Relaxed surfaces of La2WO6 (P-62c)

Miller indices refer to the conventional cell with roughly a = 9.2 Å, c = 10.9 Å. A slab's termination, or an adsorbate's site, needn't be the most stable one. Unless it was free, the lattice is the bulk crystal's, which may come from another functional.

A (10-12) slab (36 La, 108 O and 18 W atoms), relaxed in r2SCAN+U with the first 61 atoms held:
162
Lattice="9.1917 0 0 0 19.3044 0 0 0 29.0533" pbc="T T F"
La 1.545 1.744 12.159
O 4.358 4.659 12.174
O 1.424 18.353 12.229
O 8.085 13.754 12.322
La 2.328 6.175 12.431
La 6.924 15.827 12.431
O 8.085 17.9 12.54
O 1.424 13.301 12.633
O 4.358 7.691 12.688
La 1.545 10.605 12.703
La 6.854 0.613 12.935
O 5.253 17.796 12.912
O 0.842 8.056 12.973
O 6.056 2.913 13.371
O 8.875 2.289 13.565
O 3.374 2.573 13.604
La 8.028 4.512 13.571
O 7.692 7.117 13.617
La 3.432 14.164 13.571
O 8.875 11.719 13.717
O 3.096 16.593 13.737
W 4.596 3.947 13.874
O 8.953 15.52 13.938
O 3.374 11.654 13.996
W 0 13.678 13.989
O 6.056 11.314 14.229
O 3.489 5.529 14.404
O 0.657 5.914 14.441
O 5.438 15.654 14.381
La 0.792 17.71 14.449
O 1.424 0.708 14.649
O 6.02 5.076 14.715
W 0 7.718 14.682
W 4.596 17.37 14.682
La 5.388 7.379 14.915
O 5.253 19.175 14.922
O 8.085 0.255 14.96
O 0.842 9.434 14.983
O 1.46 13.775 15.135
O 4.358 9.568 15.426
W 4.596 11.411 15.375
O 7.97 13.435 15.368
W 0 1.838 15.49
O 7.692 8.496 15.627
O 4.279 13.369 15.647
O 3.096 17.972 15.747
La 3.432 1.272 15.793
O 7.97 3.211 15.76
O 4.279 3.495 15.799
La 8.028 10.925 15.793
O 1.46 2.871 15.993
La 2.259 5.171 16.429
O 5.438 17.033 16.391
O 0.657 7.293 16.452
O 6.02 11.788 16.731
La 6.141 14.484 16.661
O 8.953 17.398 16.676
O 3.489 7.189 16.824
La 2.328 9.262 16.933
La 6.924 18.914 16.933
O 3.489 11.335 17.042
La 7.043 13.135 7.892
O 5.967 0.432 8.042
O 3.206 1.131 8.002
La 2.616 3.428 8.19
O 8.214 11.064 8.234
O 1.735 9.809 8.292
O 5.43 14.821 8.346
O 0.771 5.028 8.424
La 6.163 17.243 8.526
O 8.609 14.133 8.688
O 3.591 5.397 8.755
La 2.049 7.195 8.764
La 7.83 1.348 9.186
O 4.619 2.811 9.236
O 8.966 8.464 9.163
O 4.495 9.032 9.203
O 3.236 13.52 9.224
W 4.495 0.874 9.271
O 7.695 3.754 9.276
W 0.206 10.238 9.274
La 3.542 11.095 9.264
O 4.367 18.212 9.263
O 8.019 18.167 9.415
O 0.922 2.823 9.717
O 5.66 12.599 9.685
O 1.479 17.655 9.814
W 0.027 4.526 10.105
La 5.537 4.811 10.125
O 1.321 11.61 10.079
W 4.669 14.324 10.077
La 0.981 14.143 10.418
O 0.682 6.298 10.507
O 5.782 7.145 10.478
O 5.53 16.033 10.482
O 6.065 1.037 10.57
O 2.836 7.78 10.728
O 3.408 0.749 10.782
W 0.07 17.937 10.88
W 4.64 8.553 11.048
O 3.188 15.152 11.033
O 8.91 16.106 10.969
O 8.898 0.591 11.07
O 8.755 10.177 11.07
O 7.731 5.226 11.224
La 7.99 7.745 11.326
La 3.449 17.564 11.322
O 3.665 10.275 11.371
O 6.181 9.466 11.613
O 0.852 4.138 11.796
O 5.212 13.751 11.817
La 6.787 11.732 12.085
O 9.005 1.109 17.184
O 6.047 6.749 17.152
La 6.238 3.99 17.326
O 0.689 11.251 17.328
La 2.169 13.314 17.439
O 5.549 1.558 17.518
O 8.347 4.997 18.046
O 1.341 15.633 18.048
O 3.097 0.682 18.057
O 4.092 14.915 18.103
La 3.336 17.333 18.073
O 7.699 15.488 18.168
O 4.322 5.183 18.252
La 8.138 7.468 18.29
O 7.798 9.95 18.291
W 4.64 7.09 18.497
W 9.162 16.784 18.497
O 1.694 4.282 18.619
O 4.082 8.919 18.568
O 5.184 18.656 18.72
O 0.988 9.142 18.883
O 1.302 18.078 19.01
O 7.919 18.329 18.986
La 5.624 10.897 19.081
O 5.911 13.46 19.109
La 1.014 1.094 19.195
W 0.058 10.944 19.21
O 0.613 12.814 19.169
W 4.664 1.263 19.276
O 5.288 3 19.485
O 6.063 7.49 19.54
W 0.167 4.546 19.675
O 8.578 2.922 19.853
W 4.703 14.703 19.931
O 3.494 6.786 20.003
O 7.746 11.63 20.107
O 4.265 16.528 20.113
O 3.102 1.865 20.19
O 8.847 6.206 20.224
La 8.053 14.037 20.159
La 3.444 4.342 20.295
O 8.825 16.276 20.281
La 6.352 17.713 20.505
La 2.711 9.085 20.671
O 3.482 13.759 20.688
O 5.489 0.636 20.772
O 4.249 10.502 20.757
O 0.945 10.709 20.763
O 1.326 4.357 21.125
O 6.137 15.156 21.067
